Relaxed structures from a DFT study of an ordered monolayer of the thiol C8H18S (R-SH → RS* + ½ H2, R = octyl) on bare Ir(111)

They can include metastable forms, forms that only their symmetry keeps from distorting, and reference structures, such as a clean host or a free molecule. Many lattices were held, and may come from another functional. Learned potentials proposed many of the starting structures, and made any amorphous part.

A slab (8 C, 17 H, 12 Ir and 1 S atoms), relaxed in rev-vdW-DF2 with the first 6 atoms held:
38
Lattice="-4.0664 -2.3477 0 0 -4.6954 0 0 0 36" pbc="T T F"
Ir -2.711 -3.13 1
Ir 0 -3.13 1
Ir -1.355 -0.783 1
Ir -1.355 -3.913 3.213
Ir -2.711 -1.565 3.213
Ir 0 -1.565 3.213
Ir -2.716 -4.705 5.447
Ir -4.064 -2.349 5.399
Ir -1.35 -2.338 5.446
Ir -2.715 -3.128 7.571
Ir 0 -3.126 7.706
Ir -1.36 -0.786 7.706
S -0.5 -4.409 9.603
H -2.71 -4.181 10.608
H -1.824 -2.624 10.61
C -1.736 -3.705 10.805
C -1.193 -4.013 12.195
H -1.023 -5.104 12.286
H -0.194 -3.544 12.303
H -3.083 -4.028 13.264
C -2.089 -3.546 13.345
H -2.27 -2.456 13.263
C -1.466 -3.869 14.704
H -1.277 -4.959 14.766
H -0.469 -3.389 14.766
H -3.305 -3.914 15.85
C -2.307 -3.436 15.904
H -2.492 -2.344 15.854
C -1.65 -3.78 17.241
H -1.443 -4.868 17.279
H -0.659 -3.286 17.297
H -3.464 -3.89 18.409
H -2.705 -2.297 18.411
C -2.483 -3.38 18.459
C -1.799 -3.709 19.785
H -1.572 -4.786 19.86
H -0.845 -3.164 19.885
H -2.43 -3.439 20.646

A slab (8 C, 17 H, 12 Ir and 1 S atoms), relaxed in rev-vdW-DF2 with the first 6 atoms held:
38
Lattice="-4.0664 -2.3477 0 0 -4.6954 0 0 0 36" pbc="T T F"
Ir -2.711 -3.13 1
Ir 0 -3.13 1
Ir -1.355 -0.783 1
Ir -1.355 -3.913 3.213
Ir -2.711 -1.565 3.213
Ir 0 -1.565 3.213
Ir -2.709 -4.7 5.401
Ir -0.012 -0.006 5.443
Ir -1.339 -2.352 5.452
Ir -2.713 -3.147 7.572
Ir -4.066 -5.488 7.709
Ir -1.347 -0.784 7.704
S -2.704 -5.321 9.614
H -1.814 -2.768 10.344
H -3.557 -2.614 10.725
C -2.585 -2.093 10.746
C -2.219 -1.574 12.132
H -1.284 -0.985 12.062
H -2.996 -5.567 12.489
H -1.25 -3.392 12.805
H -2.961 -3.287 13.237
C -2.03 -2.692 13.16
C -1.652 -2.155 14.54
H -0.72 -1.563 14.457
H -2.429 -1.441 14.879
H -0.681 -3.948 15.269
C -1.468 -3.242 15.597
H -2.397 -3.841 15.672
H -0.191 -2.08 16.904
C -1.116 -2.686 16.976
H -1.909 -1.985 17.3
H -0.116 -4.448 17.729
C -0.93 -3.766 18.041
H -1.844 -4.389 18.087
H -3.78 -4.928 19.413
C -0.627 -3.2 19.427
H -1.454 -2.562 19.785
H -0.477 -4.001 20.168

A slab (8 C, 17 H, 12 Ir and 1 S atoms), relaxed in rev-vdW-DF2 with the first 6 atoms held:
38
Lattice="-4.0664 -2.3477 0 0 -4.6954 0 0 0 36" pbc="T T F"
Ir -2.711 -3.13 1
Ir 0 -3.13 1
Ir -1.355 -0.783 1
Ir -1.355 -3.913 3.213
Ir -2.711 -1.565 3.213
Ir 0 -1.565 3.213
Ir -2.708 -4.705 5.408
Ir -1.342 -2.356 5.444
Ir -0.011 -0.011 5.443
Ir -2.71 -3.151 7.577
Ir -4.061 -5.467 7.702
Ir -1.353 -5.468 7.702
S -2.707 -5.749 9.6
H -3.603 -3.727 10.633
H -1.812 -3.715 10.612
C -2.701 -4.333 10.816
C -2.68 -4.963 12.203
H -3.562 -5.624 12.314
H -1.796 -5.625 12.287
H -3.548 -3.293 13.288
H -1.779 -3.293 13.261
C -2.662 -3.955 13.355
C -2.644 -4.659 14.712
H -3.537 -5.31 14.792
H -1.772 -5.343 14.752
H -1.699 -3.073 15.846
C -2.599 -3.717 15.914
H -3.466 -3.028 15.88
C -2.592 -4.463 17.248
H -1.741 -5.173 17.266
H -3.504 -5.088 17.321
H -1.585 -2.938 18.401
H -3.345 -2.82 18.438
C -2.508 -3.544 18.467
C -2.53 -4.306 19.792
H -1.692 -5.02 19.853
H -3.464 -4.884 19.901
H -2.455 -3.625 20.654

A slab (16 C, 34 H, 28 Ir and 2 S atoms), relaxed in rev-vdW-DF2 with the first 14 atoms held:
80
Lattice="-9.4882 -2.3477 0 0 -4.6954 0 0 0 36" pbc="T T F"
Ir -6.777 -5.478 1
Ir -4.066 -5.478 1
Ir -8.133 -3.13 1
Ir -5.422 -3.13 1
Ir -2.711 -3.13 1
Ir 0 -3.13 1
Ir -1.355 -0.783 1
Ir -8.133 -6.261 3.213
Ir -6.777 -3.913 3.213
Ir -4.066 -3.913 3.213
Ir -1.355 -3.913 3.213
Ir -5.422 -1.565 3.213
Ir -2.711 -1.565 3.213
Ir 0 -1.565 3.213
Ir -8.141 -4.694 5.414
Ir -5.413 -4.704 5.419
Ir -2.718 -4.681 5.444
Ir 0 -4.683 5.438
Ir -6.788 -2.359 5.419
Ir -4.063 -2.346 5.415
Ir -1.358 -2.339 5.444
Ir -6.746 -5.515 7.574
Ir -5.447 -3.167 7.59
Ir -1.35 -0.731 7.576
Ir -9.473 -5.478 7.714
Ir -4.09 -5.484 7.712
Ir -8.096 -3.151 7.718
Ir -2.708 -3.125 7.725
S -8.861 -4.265 9.624
S -3.633 -2.049 9.627
H -6.935 -5.771 9.915
H -1.737 -0.577 10.097
C -7.585 -5.182 10.596
C -2.516 -1.054 10.72
H -6.073 -3.671 10.871
H -3.167 -4.944 11.107
H -8.183 -5.909 11.179
H -1.315 -2.709 11.398
C -6.762 -4.274 11.494
C -1.913 -1.889 11.838
H -5.338 -5.832 11.984
H -7.421 -3.561 12.025
H -0.288 -0.496 12.112
H -2.712 -2.367 12.435
C -5.977 -5.102 12.518
C -1.03 -1.024 12.743
H -4.369 -3.701 12.877
H -6.691 -5.705 13.115
H -1.647 -4.93 13.215
H -9.159 -4.946 13.35
C -5.123 -4.261 13.465
C -0.299 -1.818 13.825
H -5.756 -3.493 13.952
H -8.171 -2.755 14.112
H -3.794 -1.172 14.051
H -1.038 -2.364 14.444
C -4.426 -5.098 14.537
C -8.921 -3.289 14.729
H -2.809 -3.714 14.931
H -5.189 -5.66 15.112
H -0.062 -0.153 15.186
H -7.579 -4.861 15.372
C -3.573 -4.276 15.504
C -8.206 -4.072 15.83
H -4.204 -3.511 15.995
H -6.602 -2.653 16.124
H -2.235 -1.18 16.075
H -8.958 -4.603 16.447
C -2.878 -5.124 16.57
C -7.343 -3.197 16.74
H -1.272 -3.716 17.017
H -3.64 -1.007 17.128
H -7.977 -2.421 17.206
H -5.962 -4.76 17.388
C -2.046 -4.295 17.548
C -6.623 -3.994 17.828
H -2.678 -3.576 18.096
H -1.538 -4.931 18.29
H -7.344 -4.516 18.479
H -6.006 -3.343 18.467

A slab (16 C, 34 H, 28 Ir and 2 S atoms), relaxed in rev-vdW-DF2 with the first 14 atoms held:
80
Lattice="-9.4882 -2.3477 0 0 -4.6954 0 0 0 36" pbc="T T F"
Ir -6.777 -5.478 1
Ir -4.066 -5.478 1
Ir -8.133 -3.13 1
Ir -5.422 -3.13 1
Ir -2.711 -3.13 1
Ir 0 -3.13 1
Ir -1.355 -0.783 1
Ir -8.133 -6.261 3.213
Ir -6.777 -3.913 3.213
Ir -4.066 -3.913 3.213
Ir -1.355 -3.913 3.213
Ir -5.422 -1.565 3.213
Ir -2.711 -1.565 3.213
Ir 0 -1.565 3.213
Ir -8.127 -4.688 5.402
Ir -5.415 -4.688 5.445
Ir -0.002 -4.694 5.405
Ir -4.073 -2.353 5.421
Ir -1.367 -2.344 5.412
Ir -2.717 -4.715 5.465
Ir -6.779 -2.35 5.453
Ir -9.484 -5.465 7.563
Ir -6.806 -5.447 7.593
Ir -2.688 -3.148 7.591
Ir -4.051 -5.489 7.721
Ir -8.13 -3.136 7.708
Ir -5.425 -3.133 7.708
Ir -1.358 -0.779 7.72
S -9.459 -2.891 9.612
S -4.93 -1.876 9.629
H -2.837 -3.107 9.898
H -0.441 -2.834 10.31
H -7.497 -5.129 10.637
C -3.522 -2.576 10.599
C -9.485 -4.299 10.794
H -2.98 -1.697 10.987
H -4.497 -4.378 11.286
C -8.12 -4.611 11.391
H -7.588 -3.674 11.649
H -0.69 -1.6 11.581
C -3.963 -3.51 11.716
H -2.031 -4.473 11.841
H -8.829 -6.405 12.37
H -4.682 -2.996 12.382
C -2.741 -3.962 12.522
C -8.294 -5.474 12.643
H -6.333 -1.69 12.671
H -2.202 -3.068 12.891
C -6.995 -5.829 13.362
H -8.959 -4.944 13.354
H -3.58 -1.085 13.366
H -6.451 -4.9 13.626
C -3.057 -4.868 13.711
H -1.098 -1.085 13.812
H -7.776 -2.895 14.348
H -3.765 -4.354 14.389
C -1.798 -0.556 14.49
C -7.255 -1.957 14.624
H -1.266 -4.33 14.799
H -5.299 -2.869 14.806
H -7.962 -6.1 15.273
C -6.005 -2.292 15.435
H -2.615 -2.335 15.419
H -0.126 -2.382 15.737
H -5.476 -1.356 15.702
C -2.058 -1.426 15.718
H -6.832 -4.022 16.435
C -0.774 -1.83 16.443
H -2.723 -0.885 16.42
C -6.314 -3.083 16.708
H -0.209 -0.921 16.719
H -4.343 -3.987 16.946
H -7.032 -2.508 17.323
H -1.601 -3.587 17.441
C -5.068 -3.399 17.534
C -1.025 -2.679 17.688
H -4.558 -2.475 17.853
H -0.083 -2.997 18.161
H -5.314 -3.978 18.438
H -1.604 -2.116 18.439

A slab (16 C, 34 H, 28 Ir and 2 S atoms), relaxed in rev-vdW-DF2 with the first 14 atoms held:
80
Lattice="-9.4882 -2.3477 0 0 -4.6954 0 0 0 36" pbc="T T F"
Ir -6.777 -5.478 1
Ir -4.066 -5.478 1
Ir -8.133 -3.13 1
Ir -5.422 -3.13 1
Ir -2.711 -3.13 1
Ir 0 -3.13 1
Ir -1.355 -0.783 1
Ir -8.133 -6.261 3.213
Ir -6.777 -3.913 3.213
Ir -4.066 -3.913 3.213
Ir -1.355 -3.913 3.213
Ir -5.422 -1.565 3.213
Ir -2.711 -1.565 3.213
Ir 0 -1.565 3.213
Ir -9.484 -7.035 5.445
Ir -8.14 -4.695 5.413
Ir -5.418 -4.695 5.416
Ir -2.709 -4.694 5.413
Ir -6.789 -2.357 5.416
Ir -4.06 -2.332 5.442
Ir -1.361 -2.355 5.451
Ir -6.752 -5.509 7.591
Ir -5.456 -3.101 7.572
Ir -1.363 -0.779 7.577
Ir -9.485 -5.478 7.708
Ir -4.079 -5.469 7.716
Ir -8.118 -3.142 7.715
Ir -2.714 -3.13 7.715
S -8.577 -4.458 9.62
S -3.372 -4.321 9.64
H -5.45 -3.017 9.868
H -0.86 -0.523 10.078
C -4.784 -3.573 10.567
C -0.413 -1.347 10.662
H -1.184 -2.123 10.806
H -5.365 -4.428 10.956
H -3.727 -1.814 11.227
C -4.29 -2.654 11.675
H -8.506 -2.484 11.786
H -6.157 -1.568 11.862
C -9.339 -3.186 11.982
H -1.301 -3.953 12.205
H -3.58 -3.197 12.328
C -5.455 -2.123 12.517
H -8.919 -4.028 12.567
C -0.946 -4.826 12.786
H -6.033 -2.976 12.921
H -1.821 -0.803 12.883
H -4.449 -5.052 13.274
C -5.002 -5.925 13.672
H -6.882 -4.881 13.923
H -9.097 -6.074 14.09
C -0.507 -4.367 14.176
H -1.892 -2.715 14.313
H -4.277 -1.785 14.299
C -6.16 -5.447 14.547
H -0.2 -0.551 14.776
H -6.716 -6.326 14.925
C -1.61 -3.605 14.911
H -2.518 -4.237 14.961
H -5.178 -3.692 15.356
C -5.723 -4.581 15.729
H -7.603 -3.551 15.994
H -4.995 -5.145 16.345
C -1.225 -3.159 16.32
H -0.317 -2.527 16.271
H -2.608 -1.504 16.426
C -6.89 -4.132 16.609
H -0.946 -4.045 16.924
H -7.444 -5.024 16.956
C -2.337 -2.389 17.033
H -3.245 -3.019 17.076
H -5.914 -2.391 17.496
C -6.451 -3.3 17.814
H -7.312 -2.985 18.424
C -1.951 -1.947 18.444
H -1.057 -1.302 18.427
H -5.773 -3.874 18.466
H -2.762 -1.382 18.93
H -1.72 -2.816 19.081

A slab (8 C, 17 H, 16 Ir and 1 S atoms), relaxed in rev-vdW-DF2 with the first 8 atoms held:
42
Lattice="2.7109 4.6954 0 -2.7109 4.6954 0 0 0 36" pbc="T T F"
Ir 0 1.565 1
Ir -1.355 3.913 1
Ir 1.355 3.913 1
Ir 0 6.261 1
Ir 0 3.13 3.213
Ir -1.355 5.478 3.213
Ir 1.356 5.478 3.213
Ir 0 7.826 3.213
Ir -2.709 4.695 5.418
Ir -1.355 7.041 5.417
Ir 1.351 7.045 5.432
Ir -0.009 4.7 5.457
Ir 0.04 1.543 7.607
Ir 1.34 3.923 7.588
Ir -1.35 3.911 7.729
Ir 0.002 6.256 7.724
S 0.85 7.323 9.63
H 1.618 4.048 10.089
H 0.812 1.764 10.589
C -0.468 8.059 10.699
C -1.304 6.975 11.366
H 0.087 8.665 11.439
H -0.643 6.21 11.82
H -0.145 3.655 11.987
H 1.666 6.04 12.32
C 0.485 2.864 12.441
C -0.413 1.814 13.098
H 1.094 3.365 13.218
H 0.217 1.002 13.513
H 0.8 7.907 13.799
H -0.163 5.603 14.084
C -1.296 2.385 14.209
C 0.496 6.044 14.856
H -0.657 2.843 14.987
H 1.105 5.206 15.248
H -0.953 7.464 15.606
H -1.978 5.152 15.847
C -0.361 6.611 15.99
C -1.296 5.57 16.606
H 0.3 7.028 16.772
H -0.726 4.729 17.034
H -1.914 5.999 17.412

A slab (8 C, 17 H, 16 Ir and 1 S atoms), relaxed in rev-vdW-DF2 with the first 8 atoms held:
42
Lattice="-5.4218 0 0 0 -4.6954 0 0 0 36" pbc="T T F"
Ir -2.711 -3.13 1
Ir 0 -3.13 1
Ir -4.066 -0.783 1
Ir -1.355 -0.783 1
Ir -4.066 -3.913 3.213
Ir -1.355 -3.913 3.213
Ir -2.711 -1.565 3.213
Ir 0 -1.565 3.213
Ir -5.419 -4.685 5.445
Ir -4.073 -2.345 5.422
Ir -1.351 -2.349 5.416
Ir -2.72 -0.005 5.421
Ir -2.682 -3.166 7.587
Ir -1.381 -0.767 7.59
Ir -5.412 -3.13 7.704
Ir -4.043 -0.798 7.702
S -4.884 -1.866 9.614
H -2.923 -3.302 9.941
C -3.568 -2.695 10.613
H -2.183 -1.052 10.709
H -4.121 -3.399 11.263
C -2.74 -1.702 11.411
H -1.132 -3.11 11.72
H -3.399 -1.044 12.008
C -1.763 -2.437 12.333
H -0.272 -0.876 12.464
H -2.332 -3.095 13.019
C -0.873 -1.503 13.152
H -4.75 -2.971 13.528
H -1.504 -0.8 13.73
C -5.372 -2.26 14.108
H -3.846 -0.729 14.277
H -0.563 -2.887 14.785
C -4.463 -1.361 14.946
H -2.943 -2.856 15.293
H -5.081 -0.658 15.537
C -3.551 -2.148 15.887
H -2.01 -0.614 16.085
H -4.174 -2.774 16.554
C -2.635 -1.259 16.727
H -1.959 -1.855 17.361
H -3.22 -0.598 17.388

A slab (8 C, 17 H, 16 Ir and 1 S atoms), relaxed in rev-vdW-DF2 with the first 8 atoms held:
42
Lattice="-5.4218 0 0 0 -4.6954 0 0 0 36" pbc="T T F"
Ir -2.711 -3.13 1
Ir 0 -3.13 1
Ir -4.066 -0.783 1
Ir -1.355 -0.783 1
Ir -4.066 -3.913 3.213
Ir -1.355 -3.913 3.213
Ir -2.711 -1.565 3.213
Ir 0 -1.565 3.213
Ir -0.004 -4.686 5.44
Ir -4.073 -2.353 5.421
Ir -1.353 -2.343 5.421
Ir -2.702 -0.007 5.423
Ir -2.737 -3.157 7.597
Ir -4.034 -0.76 7.578
Ir -0.008 -3.127 7.7
Ir -1.358 -0.785 7.707
S -0.792 -2.028 9.632
H -4.078 -0.843 9.763
C -4.73 -1.366 10.508
H -4.168 -2.257 10.837
H -0.209 -4.262 11.3
H -3.129 -4.093 11.439
C -5.024 -0.418 11.659
C -3.69 -4.623 12.237
H -0.198 -0.928 12.441
H -3.067 -0.806 12.496
H -1.936 -2.694 13.138
H -4.447 -2.847 13.233
C -3.809 -3.721 13.464
C -2.439 -3.25 13.955
H -1.802 -4.134 14.149
H -4.328 -4.266 14.277
H -0.615 -1.356 14.845
H -3.119 -1.491 15.03
C -2.482 -2.38 15.211
C -1.093 -1.928 15.665
H -0.455 -2.817 15.82
H -2.974 -2.939 16.031
H -1.745 -0.189 16.813
C -1.113 -1.084 16.938
H -0.103 -0.746 17.217
H -1.519 -1.66 17.786
